Relaxed structures: amorphous SiO2/HfO2 with an oxide layer of 75% B and 25% Mg

Each slab has the added oxide between SiO2 below and HfO2 above. Learned potentials melted, quenched and relaxed it. DFT then relaxed only its middle, for up to 12 steps.

A slab (B6Hf24Mg2O107Si24), relaxed in r2SCAN:
163
Lattice="10.5 0 0 0 10.5 0 0 0 29" pbc="T T F"
O 0.076 7.246 5.395
O 2.615 6.814 5.571
O 7.717 6.801 5.925
O 3.907 4.44 5.976
O 1.752 9.341 6.037
O 5.443 2.107 6.062
O 6.523 4.466 6.113
Si 1.427 7.761 6.147
O 3.986 0.092 6.222
O 5.176 6.732 6.214
Si 9.23 7.217 6.325
Si 3.738 6.014 6.404
O 6.92 10.473 6.407
Si 5.208 3.607 6.539
O 9.103 8.836 6.51
Si 5.449 0.635 6.741
Si 6.545 5.991 6.681
Si 2.524 10.424 6.969
O 1.488 1.186 7.195
Si 8.323 10.082 7.178
O 9.348 0.839 7.38
O 10.342 3.313 7.409
O 9.539 5.99 7.369
O 1.266 7.563 7.764
Si 0.108 1.765 7.889
O 3.376 6.123 7.989
O 5.057 3.62 8.155
Si 10.142 4.735 8.189
O 6.45 5.825 8.331
O 5.37 0.556 8.361
O 2.964 9.984 8.488
O 7.96 9.428 8.605
O 1.083 5.178 8.8
Si 2.001 6.512 8.76
Si 5.653 4.68 9.219
Si 4.172 0.146 9.367
O 0.544 1.798 9.444
O 9.152 4.356 9.367
O 3.317 1.352 10.015
O 6.7 3.928 10.154
O 2.192 7.222 10.196
Si 8.134 9.755 10.186
O 4.371 4.904 10.259
Si 1.814 1.782 10.48
Si 8.194 4.256 10.627
O 4.796 9.828 10.633
O 7.555 0.713 10.691
O 7.133 8.586 10.695
O 9.664 9.702 10.798
O 2.19 3.277 10.944
Si 3.356 4.301 11.39
O 8.194 5.69 11.351
O 8.618 3.026 11.546
O 1.211 0.811 11.63
Si 5.822 8.969 11.555
O 0.123 6.723 11.711
Si 1.734 6.838 11.717
Si 7.968 1.622 12.003
O 2.427 5.441 12.022
O 5.046 7.636 12.064
Si 10.376 10.491 12.079
Si 9.222 6.335 12.413
O 9.187 0.866 12.739
O 4.211 3.7 12.696
O 8.525 7.695 12.922
O 2.202 7.843 12.903
O 6.557 9.567 12.923
O 6.751 1.913 13.022
B 5.24 6.996 13.263
O 0.386 9.572 13.279
O 9.51 5.137 13.478
O 4.455 5.917 13.538
B 4.507 4.591 13.744
Si 7.386 8.438 13.816
Si 1.386 8.62 14.094
O 6.188 7.375 14.167
O 4.053 0.688 14.398
Hf 5.409 2.111 14.422
B 9.02 4.972 14.741
B 2.83 0.343 14.853
O 4.867 4.004 14.911
O 1.867 1.248 15.146
O 0.527 7.753 15.146
O 8.114 8.964 15.129
O 2.481 9.456 15.059
O 8.523 6.095 15.309
O 9.061 3.798 15.433
O 10.066 0.829 15.773
O 6.52 2.272 16.031
B 0.835 0.834 16.05
Mg 8.28 1.317 16.14
Hf 9.3 7.651 16.191
O 1.362 0.304 17.25
O 0.736 3.243 17.326
O 10.279 5.958 17.29
O 4.034 2.404 17.366
Hf 9.415 4.034 17.404
O 4.213 7.771 17.371
O 4.238 10.218 17.445
O 7.261 10.415 17.353
Hf 5.737 3.651 17.547
O 7.428 4.796 17.532
O 4.098 4.942 17.509
O 7.646 7.667 17.541
Hf 2.536 9.104 17.611
Hf 5.921 8.874 17.827
O 0.002 8.519 17.891
O 8.671 2.214 18.017
Hf 2.499 3.583 17.979
O 2.243 7.467 18.833
Hf 4.074 6.37 18.924
B 9.633 8.779 18.926
Hf 7.545 0.925 19.004
Hf 4.134 1.058 18.962
O 5.955 2.202 18.978
Hf 7.499 6.207 19.013
Mg 0.922 0.917 19.11
Hf 0.476 6.494 19.062
O 5.831 7.446 19.288
O 2.447 2.193 19.351
O 5.781 4.916 19.43
O 9.354 4.945 19.429
O 2.21 5.029 19.393
O 2.497 10.072 19.416
O 9.342 10.053 19.387
O 5.834 10.133 19.488
O 9.265 7.633 19.615
O 0.586 0.82 21.131
O 4.076 0.82 21.13
O 7.582 0.815 21.128
O 0.589 6.067 21.111
O 4.072 6.068 21.113
O 7.582 6.062 21.109
O 0.584 3.538 21.323
O 4.084 3.539 21.323
O 7.583 3.533 21.314
O 0.587 8.792 21.313
O 4.082 8.792 21.313
O 7.584 8.788 21.307
Hf 5.834 4.65 21.597
Hf 9.334 4.649 21.597
Hf 2.333 4.655 21.602
Hf 2.334 9.911 21.611
Hf 5.834 9.906 21.605
Hf 9.335 9.905 21.606
Hf 0.584 2.068 22.718
Hf 4.083 2.069 22.717
Hf 7.584 2.066 22.714
Hf 0.586 7.315 22.698
Hf 4.082 7.317 22.699
Hf 7.584 7.314 22.693
O 2.333 0.773 23.093
O 5.834 0.77 23.083
O 9.334 0.768 23.086
O 2.334 3.218 23.136
O 5.837 3.215 23.136
O 9.33 3.213 23.135
O 2.332 6.023 23.076
O 5.832 6.021 23.064
O 9.335 6.018 23.065
O 2.334 8.465 23.13
O 5.836 8.461 23.125
O 9.332 8.459 23.123

A slab (B6Hf24Mg2O107Si24), relaxed in r2SCAN:
163
Lattice="10.5 0 0 0 10.5 0 0 0 29" pbc="T T F"
O 1.272 0.677 5.547
O 3.287 2.171 5.514
O 3.533 9.895 5.458
O 3.229 7.18 5.807
O 9.991 2.781 5.901
O 2.45 4.68 6.024
Si 2.821 0.724 6.061
O 9.232 0.253 6.25
O 5.011 3.895 6.201
Si 0.002 1.269 6.308
O 7.404 2.807 6.357
Si 3.462 3.5 6.421
Si 3.416 8.642 6.488
Si 2.376 6.126 6.719
Si 8.826 3.444 6.829
O 8.62 5.064 6.927
O 0.836 6.633 6.881
Si 6.089 3.212 7.205
O 1.993 8.897 7.284
O 4.726 8.61 7.422
O 7.237 9.408 7.375
Si 8.752 9.887 7.549
O 6.768 6.92 7.621
O 3.221 0.674 7.667
O 9.786 8.64 7.722
Si 0.744 7.982 7.811
O 0.48 1.343 7.867
O 5.498 1.942 8.027
O 3.233 3.182 8.02
Si 7.53 5.58 8.043
Si 6.188 8.374 8.039
O 3.021 6.167 8.233
O 6.457 4.384 8.256
O 9.069 2.975 8.371
Si 3.953 1.817 8.569
O 8.807 0.345 8.869
Si 9.789 1.639 8.928
O 1.14 7.553 9.348
O 8.261 5.839 9.471
O 5.919 8.564 9.635
Si 2.408 6.557 9.673
O 4.099 1.692 10.154
O 10.238 1.88 10.424
O 1.892 5.233 10.465
O 3.633 7.278 10.452
Si 5.159 7.701 10.798
Si 7.788 6.327 10.935
O 6.163 6.441 11.003
O 8.582 7.703 11.287
Si 4.364 1.807 11.75
Si 1.118 5.123 11.896
Si 10.04 2.284 11.965
O 0.39 6.561 11.982
O 0.228 3.765 12.088
O 8.219 5.288 12.095
O 5.044 8.529 12.179
O 10.402 9.318 12.15
O 3.278 0.756 12.293
O 5.889 1.516 12.293
O 3.966 3.282 12.284
Si 9.864 7.79 12.289
O 8.491 2.292 12.482
O 0.286 1.109 12.791
B 0.634 10.284 12.789
O 2.25 5.059 13.07
Si 7.008 2.289 13.207
O 6.493 3.833 13.319
B 3.012 10.42 13.324
O 1.772 9.884 13.45
Si 3.178 3.82 13.591
Si 7.564 5.03 13.556
O 9.446 7.509 13.811
Si 4.782 8.579 13.775
O 6.827 6.382 14.095
O 4.05 9.979 14.113
O 2.416 2.621 14.348
O 3.926 7.359 14.387
O 6.217 8.631 14.546
O 8.639 4.484 14.616
O 7.233 1.778 14.759
B 7.013 7.548 14.777
O 3.986 4.469 14.878
O 0.812 5.664 15.258
Hf 10.154 7.381 15.635
Hf 8.923 2.818 15.71
Hf 3.045 6.17 15.652
O 10.43 9.315 15.672
O 9.844 1.097 15.824
O 7.891 7.684 15.833
B 0.842 4.639 16.166
Hf 3.162 2.587 16.263
B 9.842 10.341 16.289
O 2.499 0.747 16.371
O 1.746 7.587 16.492
Mg 6.513 1.176 16.725
O 10.354 3.887 16.659
O 2.12 4.447 16.677
O 4.979 2.316 17.047
O 7.876 2.595 17.331
B 2.268 0.134 17.534
O 3.912 6.38 17.543
O 9.435 6.999 17.502
O 9.102 10.012 17.491
Hf 7.733 8.371 17.758
O 6.265 9.827 17.754
O 3.212 9.672 17.994
O 2.786 2.654 18.246
O 1.142 0.305 18.291
Hf 2.36 7.729 18.361
Mg 1.961 4.238 18.727
O 6.59 7.132 18.687
O 1.264 5.958 18.858
Hf 4.616 2.765 19.116
O 6.141 4.267 19.133
Hf 5.098 6.052 19.25
Hf 4.867 9.973 19.245
O 6.27 1.526 19.306
Hf 7.792 2.881 19.281
Hf 9.956 6.478 19.339
Hf 10.146 10.074 19.3
O 0.791 8.339 19.385
O 8.938 4.684 19.737
O 4.007 8.034 19.725
O 8.799 8.34 19.677
O 3.803 1.007 19.837
O 8.988 1.234 19.808
O 3.634 4.612 19.782
O 4.979 2.905 21.422
O 10.232 2.9 21.438
O 4.981 6.407 21.418
O 10.232 6.402 21.439
O 4.979 9.908 21.421
O 10.23 9.898 21.436
O 2.454 2.905 21.62
O 7.706 2.908 21.627
O 2.451 6.405 21.616
O 7.708 6.41 21.627
O 2.452 9.902 21.617
O 7.704 9.911 21.628
Hf 3.571 1.154 21.903
Hf 8.822 1.158 21.922
Hf 3.57 4.657 21.902
Hf 8.823 4.658 21.923
Hf 3.57 8.155 21.9
Hf 8.822 8.16 21.921
Hf 0.991 2.901 23.017
Hf 6.232 2.909 23.01
Hf 0.99 6.403 23.017
Hf 6.232 6.41 23.007
Hf 0.99 9.901 23.016
Hf 6.231 9.91 23.01
O 2.141 1.151 23.435
O 4.941 1.161 23.378
O 7.382 1.161 23.445
O 10.199 1.152 23.391
O 2.138 4.656 23.435
O 4.939 4.662 23.377
O 7.379 4.66 23.44
O 10.195 4.65 23.396
O 2.139 8.149 23.435
O 4.939 8.159 23.374
O 7.379 8.161 23.441
O 10.195 8.158 23.395

A slab (B6Hf24Mg2O107Si24), relaxed in r2SCAN:
163
Lattice="10.5 0 0 0 10.5 0 0 0 28" pbc="T T F"
O 6.418 1.572 5.075
O 6.151 4.342 5.101
O 4.098 6.416 5.076
O 1.29 6.825 5.12
O 8.534 3.008 5.248
O 9.166 7.465 5.22
O 7.341 9.453 5.382
O 0.769 2.7 5.647
Si 6.956 3.012 5.644
O 4.811 10.078 5.64
O 10.021 4.987 5.71
Si 5.498 5.743 5.708
O 6.619 6.899 5.652
Si 6.309 0.128 5.834
Si 2.75 7.057 5.815
Si 10.364 6.546 5.85
Si 7.791 7.989 5.935
O 2.774 8.665 6.046
O 2.642 0.963 6.105
Si 9.867 3.431 6.055
Si 3.431 10.082 6.469
Si 2.055 2.389 6.603
O 3.116 3.634 6.623
O 5.06 5.32 7.215
O 2.64 6.227 7.209
O 6.863 2.955 7.277
O 6.517 0.387 7.419
O 10.346 6.828 7.461
O 8.091 8.083 7.542
O 9.66 3.035 7.63
Si 3.524 4.917 7.568
O 3.594 10.123 8.075
O 1.585 2.335 8.161
Si 6.589 1.735 8.305
Si 9.029 7.041 8.382
O 8.13 5.674 8.555
Si 0.209 2.849 8.838
O 5.214 2.041 9.078
O 3.5 4.523 9.12
O 7.719 1.473 9.435
O 0.251 4.264 9.64
Si 3.345 9.752 9.663
O 9.276 7.745 9.822
O 10.314 1.739 9.919
O 6.091 4.557 9.98
Si 7.375 5.521 10.001
O 3.824 8.225 10.02
O 1.869 9.857 10.331
Si 4.51 4.503 10.382
O 6.896 7.01 10.482
O 4.085 0.353 10.602
Si 4.92 1.711 10.642
O 7.488 9.626 10.652
Si 8.029 8.121 10.838
Si 7.594 0.728 10.883
O 8.536 4.998 11.006
Si 10.112 4.629 11.098
O 4.266 3.098 11.209
O 4.169 5.796 11.252
Si 3.767 7.351 11.402
O 6.236 1.354 11.518
Si 10.211 1.816 11.535
O 0.555 5.776 11.667
O 8.815 1.066 11.879
Si 1.501 10.123 11.912
O 0.112 9.295 12.026
O 1.037 1.159 12.136
O 10.176 3.337 12.055
O 2.288 7.302 12.08
B 1.108 6.74 12.427
O 8.5 7.877 12.366
O 4.752 8.086 12.445
Si 9.83 8.408 13.096
O 2.545 9.827 13.104
O 0.378 7.235 13.511
B 5.06 7.621 13.701
O 5.699 6.409 13.758
O 9.372 9.236 14.383
Mg 4.237 2.735 14.75
O 2.437 1.67 14.817
B 5.943 5.614 14.842
O 4.692 8.322 14.81
O 4.883 0.885 14.948
O 5.476 4.329 14.913
Hf 3.304 10.152 14.925
O 1.204 3.795 15.053
O 9.988 0.884 15.383
B 9.562 10.053 15.421
B 1.652 2.586 15.464
O 7.701 1.104 15.645
B 8.868 1.711 15.769
O 6.568 6.119 15.986
O 1.762 9.516 16.378
O 9.171 2.865 16.485
O 3.99 3.004 16.67
O 1.614 6.183 16.695
O 9.653 6.165 16.729
O 6.84 9.472 16.729
O 9.612 9.469 16.684
Hf 5.873 0.761 16.798
O 1.344 2.382 16.835
O 4.315 9.681 16.773
Hf 0.439 4.451 16.878
O 4.304 6.167 16.889
Hf 5.542 7.881 16.924
Hf 5.51 4.403 17.098
Hf 0.523 7.819 17.085
O 6.473 2.655 17.157
Mg 0.497 0.674 17.283
Hf 2.955 2.535 18.313
Hf 8.15 2.618 18.322
Hf 2.963 6.088 18.313
Hf 8.408 6.106 18.312
O 7.141 7.655 18.279
Hf 8.214 9.601 18.288
Hf 3.052 9.662 18.343
O 1.848 4.343 18.371
O 7.134 4.596 18.375
O 7.139 0.758 18.539
O 1.882 7.922 18.535
O 1.92 0.752 18.613
O 4.45 0.943 18.627
O 9.592 0.886 18.654
O 9.674 4.298 18.674
O 9.726 7.904 18.721
O 4.462 7.955 18.713
O 4.363 4.387 18.802
O 3.294 2.629 20.394
O 8.544 2.629 20.397
O 3.294 6.131 20.395
O 8.544 6.13 20.397
O 3.295 9.629 20.394
O 8.545 9.627 20.396
O 0.572 2.626 20.597
O 5.823 2.628 20.592
O 0.572 6.125 20.595
O 5.823 6.127 20.591
O 0.573 9.626 20.594
O 5.823 9.628 20.591
Hf 4.712 0.879 20.879
Hf 9.962 0.874 20.881
Hf 4.711 4.379 20.877
Hf 9.96 4.375 20.883
Hf 4.71 7.878 20.877
Hf 9.96 7.875 20.882
Hf 2.048 2.625 21.982
Hf 7.297 2.627 21.982
Hf 2.048 6.125 21.982
Hf 7.297 6.127 21.982
Hf 2.049 9.624 21.981
Hf 7.296 9.627 21.981
O 3.343 4.377 22.35
O 0.903 0.874 22.407
O 3.345 0.877 22.351
O 6.152 0.878 22.404
O 8.594 0.876 22.354
O 0.902 4.376 22.41
O 6.152 4.379 22.405
O 8.593 4.379 22.355
O 0.904 7.875 22.407
O 3.344 7.878 22.353
O 6.152 7.878 22.403
O 8.593 7.878 22.356

A slab (B6Hf24Mg2O107Si24), relaxed in r2SCAN:
163
Lattice="10.5 0 0 0 10.5 0 0 0 29" pbc="T T F"
O 2.559 4.74 5.483
O 4.433 6.752 5.497
O 5.259 4.156 5.553
O 10.474 4.151 5.82
Si 4.066 5.213 5.931
O 2.59 8.597 5.93
O 5.955 1.586 6.038
O 5.133 9.379 5.993
O 7.864 3.404 6.231
O 10.284 9.016 6.208
Si 4.122 8.143 6.336
Si 6.244 3.152 6.417
Si 1.242 4.993 6.435
O 0.971 6.608 6.466
O 7.634 10.082 6.494
Si 1.165 8.214 6.637
Si 6.064 0.06 6.651
Si 9.262 3.897 6.895
Si 8.955 9.348 7.134
O 3.843 5.244 7.53
O 9.126 5.378 7.537
O 8.441 7.936 7.707
O 4.256 7.725 7.934
O 5.896 3.523 7.963
O 1.379 4.453 7.987
O 9.848 2.943 8.11
O 5.434 0.229 8.151
O 1.408 8.662 8.171
O 6.817 6.023 8.311
O 9.446 10.3 8.348
Si 8.358 6.497 8.387
Si 3.867 6.323 8.724
Si 6.134 4.733 9.025
Si 0.545 3.571 9.084
O 7.411 1.127 9.53
O 2.508 6.577 9.491
Si 5.781 0.889 9.61
Si 1.669 7.949 9.588
Si 8.73 0.188 9.737
O 4.86 5.499 9.725
O 1.349 2.437 9.882
O 8.659 6.417 9.974
O 0.042 4.656 10.182
O 5.022 2.222 10.256
O 7.068 4.164 10.262
O 0.318 7.473 10.265
O 10.013 0.754 10.498
O 2.423 8.94 10.575
O 5.334 10.207 10.618
Si 10.07 6.12 10.705
O 8.188 9.459 10.66
Si 0.786 1.529 11.096
O 1.934 0.616 11.743
Si 4.526 2.662 11.81
Si 7.215 3.765 11.825
O 7.863 2.288 12.049
Si 2.365 9.581 12.037
O 3.127 3.326 12.085
Si 5.131 10.289 12.225
O 0.014 2.285 12.308
O 10.224 6.084 12.307
Si 7.996 9.43 12.268
O 5.696 3.734 12.46
O 4.852 1.306 12.655
O 8.147 4.711 12.742
O 3.837 9.438 12.679
O 6.474 9.64 12.822
O 8.923 0.097 12.925
Si 9.092 1.691 12.92
O 8.337 8.001 12.882
O 1.342 8.849 13.069
Si 9.453 5.332 13.505
Mg 2.508 4.033 13.825
O 0.122 4.293 14.085
B 0.924 9.337 14.265
O 0.736 0.178 14.448
O 9.31 2.294 14.426
B 10.488 2.989 14.497
O 6.1 6.232 14.528
O 3.608 5.509 14.605
Hf 7.612 7.568 14.655
O 3.901 2.916 14.799
O 8.992 6.155 14.787
Hf 5.352 4.379 14.859
O 6.709 0.902 14.987
B 1.565 1.117 14.98
O 1.172 2.467 14.954
O 2.844 0.845 15.29
O 6.92 3.28 15.318
O 0.583 8.485 15.318
B 3.775 1.826 15.601
O 2.869 8.052 15.589
O 5.873 8.494 15.617
B 7.003 2.013 15.726
O 8.367 9.083 15.722
Hf 4.519 6.984 15.832
B 1.627 7.806 15.989
Hf 6.77 10.08 16.481
O 4.517 1.683 16.708
O 5.088 5.127 16.755
Mg 9.937 9.364 16.841
O 7.314 1.665 17.053
O 1.271 7.045 17.066
O 0.781 0.194 17.229
O 4.6 7.307 17.903
O 5.302 10.096 18.012
O 8.266 7.068 18.107
O 8.229 10.064 18.099
O 8.718 3.519 18.424
Hf 4.718 1.624 18.672
Hf 8.327 1.636 18.818
O 4.236 3.468 18.794
Hf 4.7 5.33 18.795
Hf 1.322 7.161 19.03
O 10.45 8.748 18.993
Hf 1.257 10.45 19.037
Hf 8.398 5.297 19.076
O 2.552 8.767 19.193
Hf 4.652 8.777 19.263
Hf 8.341 8.553 19.398
O 3.078 0.875 19.53
O 10.063 1 19.65
O 6.537 1.416 19.65
O 6.504 5.622 19.604
O 2.986 6.111 19.608
O 10.138 6.122 19.672
O 6.476 8.382 19.884
O 1.287 4.777 21.262
O 4.788 4.777 21.263
O 8.29 4.777 21.261
O 1.289 10.026 21.264
O 4.787 10.026 21.264
O 8.29 10.026 21.264
O 1.288 2.051 21.456
O 4.788 2.052 21.458
O 8.286 2.052 21.456
O 1.287 7.303 21.454
O 4.788 7.303 21.457
O 8.288 7.303 21.456
Hf 3.037 0.937 21.747
Hf 6.537 0.937 21.747
Hf 10.036 0.937 21.746
Hf 3.037 6.188 21.745
Hf 6.537 6.188 21.745
Hf 10.037 6.187 21.744
Hf 1.288 3.523 22.845
Hf 4.788 3.524 22.846
Hf 8.288 3.524 22.845
Hf 1.288 8.773 22.846
Hf 4.789 8.773 22.847
Hf 8.289 8.773 22.847
O 3.037 4.817 23.219
O 6.54 4.817 23.218
O 10.037 4.818 23.219
O 3.038 10.067 23.222
O 6.538 10.066 23.221
O 10.039 10.068 23.221
O 3.038 2.376 23.271
O 6.537 2.375 23.274
O 10.037 2.376 23.268
O 3.037 7.625 23.271
O 6.538 7.625 23.273
O 10.038 7.625 23.27

A slab (B6Hf24Mg2O107Si24), relaxed in r2SCAN:
163
Lattice="10.5 0 0 0 10.5 0 0 0 28" pbc="T T F"
O 8.712 0.802 5.066
O 3.571 0.845 5.233
O 0.924 1.578 5.181
O 3.072 6.178 5.222
O 9.361 3.34 5.308
O 2.744 3.464 5.322
O 8.337 8.736 5.508
O 6.132 10.405 5.464
Si 9.87 1.815 5.646
O 0.664 5.128 5.629
O 8.807 6.131 5.718
O 4.128 8.732 5.692
Si 2.43 1.911 5.75
Si 7.721 10.218 5.81
Si 2.249 4.91 5.87
Si 4.583 10.281 5.991
Si 9.651 4.77 6.052
Si 3.612 7.319 6.278
Si 8.448 7.494 6.548
O 9.931 1.533 7.249
O 4.711 6.505 7.156
O 7.008 7.413 7.242
O 2.352 7.602 7.288
O 2.51 1.845 7.377
O 7.852 10.403 7.422
O 2.392 4.998 7.495
O 4.439 0.126 7.594
O 9.295 4.494 7.624
O 9.434 7.773 7.826
O 7.606 2.42 7.918
O 6.715 4.896 8.006
Si 6.062 6.389 8.017
Si 8.604 1.15 8.103
Si 2.115 6.365 8.327
Si 3.667 1.329 8.396
Si 7.96 3.932 8.377
O 4.771 2.489 8.772
O 0.602 6.295 8.961
Si 9.807 7.194 9.259
O 6.034 6.89 9.579
O 9.021 1.127 9.684
O 2.946 6.491 9.686
O 3.42 0.6 9.795
O 2.628 3.065 9.903
O 8.216 3.637 10.015
O 8.551 6.431 9.952
Si 4.28 3.135 10.188
O 9.995 8.45 10.223
O 4.489 4.734 10.552
O 1.243 10.289 10.568
Si 9.087 2.37 10.737
Si 7.177 6.843 10.744
O 0.083 2.922 11.032
Si 3.25 5.68 11.057
Si 2.631 0.37 11.157
Si 1.696 3.114 11.236
O 5.099 2.429 11.339
Si 0.375 9.183 11.319
Mg 6.639 3.522 11.504
O 2.096 4.652 11.716
O 6.887 5.551 11.709
O 7.212 8.167 11.66
O 2.231 1.745 11.995
O 3.366 9.694 11.998
O 8.139 2.151 12.06
O 3.617 6.872 12.1
O 1.308 8.098 12.077
O 9.969 10.033 12.338
O 7.202 10.422 12.412
Si 2.858 8.245 12.598
B 7.523 9.117 12.607
B 7.637 1.106 13.084
B 6.967 5.377 13.129
O 6.144 4.228 13.377
O 8.273 8.782 13.774
O 6.611 1.727 13.942
O 7.768 6.018 13.887
Si 9.508 9.901 13.886
O 8.711 0.841 14.139
O 2.951 8.369 14.174
O 4.003 2.86 14.303
Si 5.629 3 14.315
O 0.215 9.51 14.808
B 3.241 2.204 15.266
Mg 7.811 7.087 15.45
O 1.937 2.353 15.559
O 6.158 3.137 15.835
Hf 1.898 8.842 15.763
O 6.009 7.979 15.941
O 3.985 1.293 16.054
Hf 7.818 1.749 16.074
O 6.557 5.691 16.311
O 9.343 2.995 16.529
O 1.121 7.244 16.467
B 5.596 6.721 16.581
O 4.274 6.162 16.683
O 9.455 0.537 16.858
O 7.037 0.148 16.995
O 3.6 8.883 17.034
Hf 0.642 1.786 17.068
O 1.519 10.394 17.07
O 8.893 7.16 17.207
B 4.262 1.65 17.337
Hf 5.655 9.254 17.524
Hf 5.884 4.333 17.621
O 4.164 2.987 17.724
O 7.251 2.695 17.947
O 0.683 3.581 18.064
O 5.817 7.14 18.109
O 4.618 0.674 18.224
Hf 0.399 7.058 18.26
Hf 9.016 3.623 18.522
Hf 3.617 6.982 18.469
O 1.999 5.705 18.622
Hf 8.656 10.353 18.576
O 2.117 1.669 18.71
Hf 2.769 10.125 18.674
Hf 2.547 3.736 18.827
O 7.348 5.014 18.815
Hf 7.799 6.999 18.817
O 1.898 8.304 18.909
O 7.177 9.006 18.923
O 4.462 5.08 19.144
O 9.788 8.738 19.119
O 9.639 1.692 19.15
O 9.781 5.517 19.164
O 4.438 8.831 19.262
O 3.311 0.006 20.797
O 8.563 0 20.795
O 3.312 3.494 20.788
O 8.566 3.512 20.787
O 3.317 6.983 20.793
O 8.569 7.011 20.786
O 0.59 0.002 21.002
O 5.835 0.004 20.991
O 0.589 3.505 20.989
O 5.84 3.503 20.975
O 0.596 7.006 20.986
O 5.842 6.999 20.977
Hf 4.72 1.754 21.277
Hf 9.977 1.755 21.28
Hf 4.721 5.249 21.271
Hf 9.976 5.257 21.273
Hf 4.728 8.748 21.275
Hf 9.976 8.752 21.284
Hf 2.061 0.001 22.385
Hf 7.308 0.004 22.376
Hf 2.06 3.501 22.376
Hf 7.305 3.507 22.368
Hf 2.06 6.997 22.378
Hf 7.31 7.002 22.368
O 8.596 1.761 22.742
O 3.35 5.24 22.748
O 8.597 5.261 22.738
O 3.352 8.744 22.742
O 0.909 1.755 22.81
O 3.35 1.754 22.753
O 6.158 1.76 22.8
O 0.907 5.255 22.805
O 6.155 5.253 22.797
O 0.912 8.747 22.815
O 6.161 8.75 22.799
O 8.6 8.753 22.751

A slab (B6Hf24Mg2O107Si24), relaxed in r2SCAN:
163
Lattice="10.5 0 0 0 10.5 0 0 0 29" pbc="T T F"
O 4.519 5.859 5.431
O 4.384 8.617 5.533
O 6.736 7.377 5.57
O 4.951 3.143 5.766
O 8.844 5.83 5.908
O 5.227 0.574 5.968
Si 5.155 7.275 5.954
O 8.979 3.137 6.107
O 2.621 10.382 6.22
O 0.638 4.596 6.365
Si 4.517 4.554 6.422
Si 4.161 9.939 6.439
Si 8.043 7.101 6.505
O 8.569 0.456 6.613
Si 9.541 4.578 6.624
O 9.036 8.365 6.567
O 1.422 2.11 6.675
Si 5.426 1.963 6.783
Si 8.461 1.982 7.129
O 3.075 4.313 7.115
Si 1.624 3.633 7.229
Si 1.598 0.597 7.255
O 6.899 2.22 7.348
Si 9.264 9.726 7.403
O 0.322 10.137 7.448
O 5.689 4.797 7.529
O 5.017 7.252 7.58
O 7.51 6.721 8.002
O 4.508 1.939 8.136
O 4.37 9.854 8.079
O 9.303 4.631 8.257
Si 6.006 6.187 8.301
O 9.339 2.092 8.51
O 2.257 0.732 8.734
O 1.1 3.578 8.782
Si 3.866 0.668 8.92
O 8.564 9.489 8.871
Si 10.008 3.449 9.142
O 5.87 6.143 9.894
Si 8.804 9 10.402
O 4.279 0.463 10.46
O 10.424 8.784 10.511
O 9.785 3.67 10.707
O 2.716 8.876 10.658
O 7.871 7.707 10.779
O 5.377 8.582 10.772
Si 6.299 7.284 10.975
Si 4.136 9.524 11.263
Si 1.281 9.041 11.37
O 8.37 10.114 11.515
O 1.3 0.037 12.003
Si 0.164 3.957 12.021
O 0.98 5.342 11.986
O 1.262 2.759 12.208
O 3.363 6.42 12.333
O 6.008 6.56 12.416
O 1.19 7.908 12.545
Si 1.812 6.45 12.829
O 4.128 9.658 12.835
Si 0.894 1.312 12.884
Si 8.764 0 13.028
O 9.774 1.258 12.984
O 9.63 3.964 13.268
Si 4.674 6.186 13.256
O 9.637 9.267 13.692
O 7.478 0.348 13.927
O 4.558 4.757 14.035
O 1.597 1.438 14.329
O 1.781 6.217 14.417
Mg 3.804 8.955 14.536
Mg 2.852 3.461 14.639
O 4.647 7.177 14.608
Si 9.836 3.76 14.846
Si 0.255 9.025 14.829
O 1.822 9.283 14.791
B 6.708 0.212 15.05
O 0.883 3.903 15.284
O 9.171 2.368 15.369
O 3.783 1.865 15.499
O 6.096 1.321 15.584
O 6.856 5.129 15.595
O 9.256 5.14 15.557
O 10.357 7.656 15.631
O 6.59 9.51 15.689
B 8.02 5.718 15.818
O 10.417 10.256 15.935
Hf 4.972 5.66 15.986
Hf 2.171 0.58 16.1
B 4.954 1.727 16.211
O 3.199 4.701 16.214
Hf 1.122 5.785 16.282
O 8.055 7.02 16.354
O 3.702 9.766 16.437
B 8.873 2.098 16.671
B 9.402 7.542 16.71
B 9.385 10.171 16.824
O 8.72 0.789 17.169
O 8.963 8.92 17.289
O 4.932 2.123 17.541
O 8.748 3.103 17.529
O 5.147 7.373 17.457
Hf 6.746 8.658 17.464
O 2.101 2.028 17.582
O 9.966 6.614 17.621
O 2.117 7.129 17.638
O 5.155 4.811 17.868
O 1.453 4.625 17.963
O 1.536 10.047 18.034
Hf 3.331 3.746 18.101
Hf 3.192 8.843 18.17
O 6.155 10.125 18.523
Hf 5.24 6.198 19.331
Hf 1.825 1.107 19.359
Hf 5.333 1.187 19.366
Hf 8.799 3.362 19.445
O 7.546 4.997 19.371
Hf 1.502 6.057 19.408
Hf 8.885 6.493 19.416
O 7.038 7.567 19.447
O 3.615 10.429 19.417
O 3.397 5.14 19.591
O 10.177 4.957 19.721
O 0.097 2.221 19.844
O 3.514 2.42 19.806
O 3.755 7.646 19.785
O 7.018 2.32 19.882
O 0.136 7.558 19.928
O 1.822 1.121 21.521
O 5.314 1.119 21.522
O 8.809 1.119 21.523
O 1.819 6.377 21.496
O 5.312 6.372 21.5
O 8.81 6.374 21.497
O 1.819 3.648 21.706
O 5.314 3.645 21.717
O 8.815 3.645 21.712
O 1.821 8.904 21.694
O 5.324 8.902 21.697
O 8.819 8.902 21.695
Hf 0.067 2.533 22.004
Hf 3.566 2.53 22.008
Hf 7.064 2.531 22.01
Hf 0.07 7.787 21.975
Hf 3.571 7.785 21.976
Hf 7.069 7.784 21.979
Hf 1.818 5.126 23.085
Hf 5.314 5.126 23.092
Hf 8.816 5.125 23.087
Hf 1.822 10.363 23.099
Hf 5.321 10.363 23.101
Hf 8.819 10.363 23.1
O 0.066 6.417 23.446
O 0.068 1.159 23.474
O 3.568 1.157 23.483
O 7.064 1.159 23.484
O 0.069 3.978 23.521
O 3.563 3.975 23.529
O 7.066 3.978 23.527
O 3.564 6.417 23.454
O 7.064 6.418 23.455
O 0.071 9.215 23.513
O 3.572 9.213 23.513
O 7.073 9.214 23.518
